Relaxed structures: P21/c ZnAs2(100) on Fm-3m HgF2(100)

1 cell of ZnAs2(100) on 4 of HgF2(100), with [010] along [011]; the film is strained by +2.4% and −1.8% in the plane and −0.1% along its normal. The learned potential PET-MAD placed the film on the substrate, for up to three pairs of terminations. DFT then relaxed up to 6 Å on each side of the interface, with the rest of the substrate held and the rest of the film rigid, and the same atoms of each slab alone.

The interface (48 As, 64 F, 32 Hg and 24 Zn atoms), relaxed in r2SCAN+rVV10:
168
Lattice="7.8347 0 0 0 7.8347 0 0 0 61.44" pbc="T T F"
F 1.94 0.509 6.557
F 5.857 0.509 6.557
F 1.94 4.426 6.557
F 5.857 4.426 6.557
Hg 1.951 2.237 7.684
Hg 5.869 2.237 7.684
Hg 1.951 6.154 7.684
Hg 5.869 6.154 7.684
F 3.91 1.932 9.107
F 7.827 1.932 9.107
F 3.91 5.849 9.107
F 7.827 5.849 9.107
F 1.953 3.822 9.156
F 5.87 3.822 9.156
F 1.953 7.74 9.156
F 5.87 7.74 9.156
Hg 3.916 3.913 10.509
Hg 7.833 3.913 10.509
Hg 3.916 7.831 10.509
Hg 7.833 7.831 10.509
F 1.959 0 11.89
F 5.876 0 11.89
F 0 1.959 11.89
F 3.917 1.959 11.89
F 1.959 3.917 11.89
F 5.876 3.917 11.89
F 0 5.876 11.89
F 3.917 5.876 11.89
Hg 1.959 1.959 13.275
Hg 5.876 1.959 13.275
Hg 1.959 5.876 13.275
Hg 5.876 5.876 13.275
F 1.959 0 14.66
F 5.876 0 14.66
F 0 1.959 14.66
F 3.917 1.959 14.66
F 1.959 3.917 14.66
F 5.876 3.917 14.66
F 0 5.876 14.66
F 3.917 5.876 14.66
Hg 0 0 16.045
Hg 3.917 0 16.045
Hg 0 3.917 16.045
Hg 3.917 3.917 16.045
F 1.959 0 17.43
F 5.876 0 17.43
F 0 1.959 17.43
F 3.917 1.959 17.43
F 1.959 3.917 17.43
F 5.876 3.917 17.43
F 0 5.876 17.43
F 3.917 5.876 17.43
Hg 1.959 1.959 18.815
Hg 5.876 1.959 18.815
Hg 1.959 5.876 18.815
Hg 5.876 5.876 18.815
F 1.959 0 20.2
F 5.876 0 20.2
F 0 1.959 20.2
F 3.917 1.959 20.2
F 1.959 3.917 20.2
F 5.876 3.917 20.2
F 0 5.876 20.2
F 3.917 5.876 20.2
Hg 0 0 21.585
Hg 3.917 0 21.585
Hg 0 3.917 21.585
Hg 3.917 3.917 21.585
F 1.975 0.003 22.95
F 0.001 1.961 22.945
F 3.924 5.873 22.936
F 5.867 0.009 23.017
F 3.931 1.961 22.996
F 1.945 3.916 22.95
F 5.889 3.923 23.001
F 7.822 5.881 22.999
Hg 1.947 1.983 24.33
Hg 5.875 1.973 24.331
Hg 1.985 5.897 24.331
Hg 5.887 5.883 24.332
F 2.099 3.964 25.646
F 1.839 0.048 25.65
F 7.763 1.911 25.669
F 4.003 5.829 25.674
F 3.946 2.048 25.77
F 7.816 5.969 25.759
F 6 0.02 25.858
F 5.761 3.938 25.87
Hg 3.816 0.035 26.704
Hg 0.117 3.954 26.697
Hg 7.527 0.046 27.486
Hg 4.232 3.97 27.493
F 1.125 2.542 28.164
F 2.805 6.47 28.17
F 5 0.31 28.604
F 6.76 4.221 28.588
Zn 0.514 3.696 29.698
As 3.135 3.891 29.749
Zn 3.411 7.617 29.709
As 0.791 7.802 29.744
As 3.821 1.868 30.974
As 0.112 5.776 30.971
As 0.003 1.821 31.121
As 3.932 5.74 31.126
Zn 5.782 1.835 32.459
Zn 5.989 5.766 32.46
As 1.98 1.862 32.565
As 1.952 5.766 32.564
As 5.93 3.801 33.824
As 5.837 7.719 33.842
Zn 1.953 3.811 33.988
Zn 1.982 7.728 33.954
As 4.039 3.746 35.359
As 7.76 3.845 35.401
As 3.979 7.724 35.402
As 7.758 7.706 35.355
As 7.24 1.833 36.71
As 4.536 5.736 36.709
Zn 4.733 1.825 36.752
Zn 7.043 5.787 36.752
Zn 0.815 1.802 38.71
As 3.32 1.861 38.749
Zn 3.126 5.766 38.71
As 0.618 5.762 38.755
As 0.096 3.746 40.061
As 3.815 3.847 40.105
As 0.092 7.725 40.108
As 3.868 7.706 40.058
Zn 5.891 3.804 41.466
Zn 5.873 7.706 41.491
As 1.932 3.784 41.645
As 2.007 7.718 41.628
As 5.918 1.843 42.849
As 5.841 5.75 42.864
Zn 1.962 1.827 43.029
Zn 1.975 5.758 42.997
As 4.039 1.784 44.389
As 7.76 1.883 44.43
As 7.758 5.744 44.384
As 3.979 5.762 44.432
As 4.536 3.774 45.739
As 7.24 7.706 45.739
Zn 7.043 3.826 45.781
Zn 4.733 7.698 45.782
Zn 3.126 3.804 47.74
Zn 0.815 7.675 47.74
As 0.618 3.8 47.785
As 3.32 7.733 47.779
As 0.096 1.784 49.091
As 3.815 1.885 49.134
As 3.868 5.744 49.088
As 0.092 5.763 49.137
Zn 5.9 1.845 50.453
Zn 5.866 5.765 50.483
As 1.929 1.827 50.686
As 2.008 5.749 50.67
As 5.841 3.798 51.851
As 5.928 7.727 51.855
Zn 1.978 3.793 52.051
Zn 1.97 7.699 52.056
As 7.763 3.825 53.403
As 4.016 7.74 53.415
As 3.978 3.757 53.459
As 7.798 7.672 53.457
Zn 6.716 1.833 54.344
Zn 5.066 5.749 54.348
As 4.365 1.817 54.904
As 7.42 5.729 54.902

The strained slab of P21/c ZnAs2(100) alone (48 As and 24 Zn atoms), relaxed in r2SCAN+rVV10:
72
Lattice="7.8347 0 0 0 7.8347 0 0 0 38.4" pbc="T T F"
As 3.478 3.861 6.517
As 0.455 7.775 6.518
Zn 1.108 3.841 7.058
Zn 2.823 7.761 7.061
As 0.104 1.837 8.021
As 3.87 1.932 7.969
As 0.061 5.845 7.969
As 3.828 5.758 8.022
Zn 5.882 1.879 9.399
Zn 5.884 5.808 9.401
As 2.014 1.882 9.571
As 1.919 5.784 9.571
As 5.924 3.842 10.773
As 5.842 7.761 10.788
Zn 1.979 7.748 10.935
Zn 1.956 3.83 10.972
As 4.039 3.786 12.313
As 7.758 7.746 12.309
As 7.76 3.885 12.355
As 3.979 7.764 12.357
Zn 4.733 1.865 13.707
As 7.239 1.874 13.664
As 4.536 5.776 13.663
Zn 7.042 5.828 13.706
Zn 0.815 1.842 15.665
As 3.319 1.901 15.704
As 0.618 5.802 15.709
Zn 3.126 5.806 15.665
As 0.096 3.786 17.015
As 3.868 7.746 17.013
As 3.815 3.887 17.059
As 0.092 7.765 17.062
Zn 5.891 3.845 18.42
Zn 5.873 7.746 18.445
As 1.932 3.824 18.599
As 2.007 7.758 18.582
As 5.918 1.883 19.803
As 5.841 5.79 19.819
Zn 1.962 1.867 19.983
Zn 1.975 5.798 19.951
As 4.039 1.824 21.343
As 7.758 5.784 21.339
As 7.76 1.923 21.385
As 3.979 5.802 21.386
As 4.536 3.814 22.693
Zn 7.042 3.866 22.736
Zn 4.733 7.738 22.736
As 7.239 7.746 22.694
As 0.618 3.84 24.739
Zn 3.126 3.844 24.694
Zn 0.815 7.715 24.694
As 3.319 7.773 24.733
As 0.096 1.824 26.045
As 3.868 5.784 26.042
As 3.815 1.925 26.089
As 0.092 5.803 26.092
Zn 5.9 1.885 27.407
Zn 5.866 5.805 27.437
As 1.929 1.867 27.64
As 2.008 5.789 27.624
As 5.841 3.838 28.806
As 5.928 7.767 28.809
Zn 1.978 3.833 29.005
Zn 1.97 7.739 29.011
As 3.978 3.797 30.414
As 7.762 3.865 30.357
As 7.798 7.712 30.411
As 4.015 7.78 30.369
Zn 6.716 1.873 31.298
Zn 5.066 5.79 31.302
As 4.364 1.857 31.858
As 7.42 5.769 31.856
